Relaxed surfaces of Sb2S3 (Pnma)

Miller indices refer to the conventional cell with roughly a = 11.3 Å, b = 3.8 Å, c = 11.2 Å. A slab's termination, or an adsorbate's site, needn't be the most stable one. Unless it was free, the lattice is the bulk crystal's, which may come from another functional.

A (201) slab (36 S and 24 Sb atoms), relaxed in r2SCAN+rVV10 with the first 38 atoms held:
60
Lattice="3.8444 0 0 0 25.1943 0 0 0 31.9248" pbc="T T F"
Sb 0.961 11.571 12.245
Sb 0.961 16.098 12.287
S 2.883 14.019 12.492
S 2.883 17.954 12.506
S 2.883 9.951 12.645
S 0.961 3.641 12.668
Sb 2.883 22.157 12.755
Sb 0.961 0.503 13.027
S 2.883 6.541 13.111
S 0.961 23.422 14.131
Sb 2.883 4.265 14.215
Sb 0.961 7.805 14.487
S 2.883 1.128 14.574
S 0.961 20.012 14.597
S 0.961 12.009 14.736
S 0.961 15.944 14.75
Sb 2.883 13.865 14.955
Sb 2.883 18.392 14.997
S 0.961 5.899 16.055
S 2.883 8.857 16.292
Sb 0.961 0.891 17.392
Sb 0.961 21.559 17.35
S 2.883 2.747 17.611
S 2.883 24.007 17.597
S 0.961 13.628 17.773
S 2.883 19.939 17.751
Sb 2.883 6.951 17.86
Sb 0.961 10.491 18.132
S 2.883 16.528 18.216
S 0.961 8.215 19.236
Sb 2.883 14.253 19.321
Sb 0.961 17.793 19.592
S 0.961 4.805 19.702
S 2.883 11.115 19.68
S 0.961 21.996 19.842
S 0.961 0.737 19.856
Sb 2.883 3.185 20.102
Sb 2.883 23.852 20.06
Sb 0.961 1.505 7.217
Sb 0.961 6.125 7.261
S 2.883 4.028 7.42
S 2.883 7.953 7.412
S 2.883 25.08 7.406
S 0.961 18.552 7.732
S 2.883 21.641 8.052
Sb 2.883 19.369 9.112
Sb 0.961 22.924 9.389
S 0.961 10.129 9.451
S 0.961 1.979 9.646
S 0.961 5.93 9.693
Sb 2.883 3.879 9.867
Sb 2.883 8.543 9.882
S 0.961 21.099 11.035
S 2.883 24.072 11.204
S 0.961 15.943 21.209
S 2.883 18.922 21.321
Sb 2.883 17.138 22.962
Sb 0.961 20.674 23.245
S 0.961 18.404 24.32
S 2.883 21.506 24.615

A (201) slab (36 S and 24 Sb atoms), relaxed in r2SCAN+rVV10:
60
Lattice="3.8444 0 0 0 25.1943 0 0 0 29.3587" pbc="T T F"
S 2.883 24.441 7.258
Sb 0.961 11.541 8.253
Sb 0.961 16.123 8.303
S 2.883 9.921 8.433
S 2.883 14.035 8.475
S 2.883 17.949 8.461
S 0.961 3.663 8.573
Sb 2.883 22.645 8.748
Sb 0.961 0.722 8.934
S 2.883 6.548 9.08
Sb 2.883 4.245 10.14
S 0.961 23.565 10.204
Sb 0.961 7.782 10.434
S 0.961 20.074 10.485
S 2.883 1.174 10.584
S 0.961 11.983 10.691
S 0.961 15.939 10.738
Sb 2.883 13.873 10.929
Sb 2.883 18.492 10.952
S 0.961 5.899 12.032
S 2.883 8.87 12.286
Sb 0.961 21.588 13.291
Sb 0.961 0.908 13.352
S 2.883 24.017 13.536
S 2.883 2.763 13.586
S 0.961 13.629 13.698
S 2.883 19.957 13.653
Sb 2.883 6.947 13.813
Sb 0.961 10.446 14.124
S 2.883 16.552 14.126
S 0.961 8.192 15.233
Sb 2.883 14.298 15.235
Sb 0.961 17.797 15.545
S 0.961 4.786 15.706
S 2.883 11.114 15.661
S 0.961 0.727 15.823
S 0.961 21.98 15.772
Sb 2.883 23.835 16.007
Sb 2.883 3.155 16.068
S 0.961 15.874 17.073
S 2.883 18.844 17.327
Sb 0.961 6.251 18.406
Sb 0.961 10.87 18.43
S 2.883 8.804 18.62
S 2.883 12.76 18.668
S 0.961 23.57 18.775
S 2.883 4.67 18.874
Sb 2.883 16.962 18.925
S 2.883 1.178 19.155
Sb 0.961 20.498 19.218
S 0.961 18.195 20.279
Sb 2.883 24.022 20.425
Sb 0.961 2.099 20.611
S 2.883 21.081 20.785
S 0.961 6.795 20.898
S 0.961 10.709 20.884
S 0.961 14.822 20.926
Sb 2.883 8.621 21.056
Sb 2.883 13.202 21.106
S 0.961 0.303 22.1

A (100) slab (24 S and 16 Sb atoms), relaxed in r2SCAN+rVV10 with the first 22 atoms held:
40
Lattice="3.8444 0 0 0 11.2167 0 0 0 36.1727" pbc="T T F"
S 0.961 2.139 11.832
S 2.883 7.748 12.874
Sb 0.961 5.995 13.523
S 0.961 10.532 13.799
S 2.883 4.238 14.652
Sb 2.883 9.271 14.893
Sb 0.961 1.946 15.547
S 0.961 6.979 15.787
S 2.883 0.685 16.64
Sb 2.883 5.221 16.916
S 0.961 3.469 17.566
S 2.883 9.077 18.607
Sb 0.961 10.83 19.257
S 0.961 6.293 19.532
S 2.883 1.371 20.386
Sb 2.883 7.554 20.626
Sb 0.961 3.663 21.28
S 0.961 9.846 21.521
S 2.883 4.923 22.374
Sb 2.883 0.387 22.649
S 0.961 2.139 23.299
S 2.883 7.748 24.341
S 2.883 9.069 7.119
Sb 0.961 10.734 7.811
S 0.961 6.222 7.917
S 2.883 1.375 8.934
Sb 2.883 7.376 9.067
Sb 0.961 3.61 9.806
S 0.961 9.837 10.072
S 2.883 4.917 10.865
Sb 2.883 0.369 11.175
Sb 0.961 5.977 24.998
S 0.961 10.526 25.308
S 2.883 4.229 26.101
Sb 2.883 9.218 26.367
Sb 0.961 1.768 27.106
S 0.961 6.983 27.239
S 2.883 0.614 28.256
Sb 2.883 5.125 28.362
S 0.961 3.46 29.053
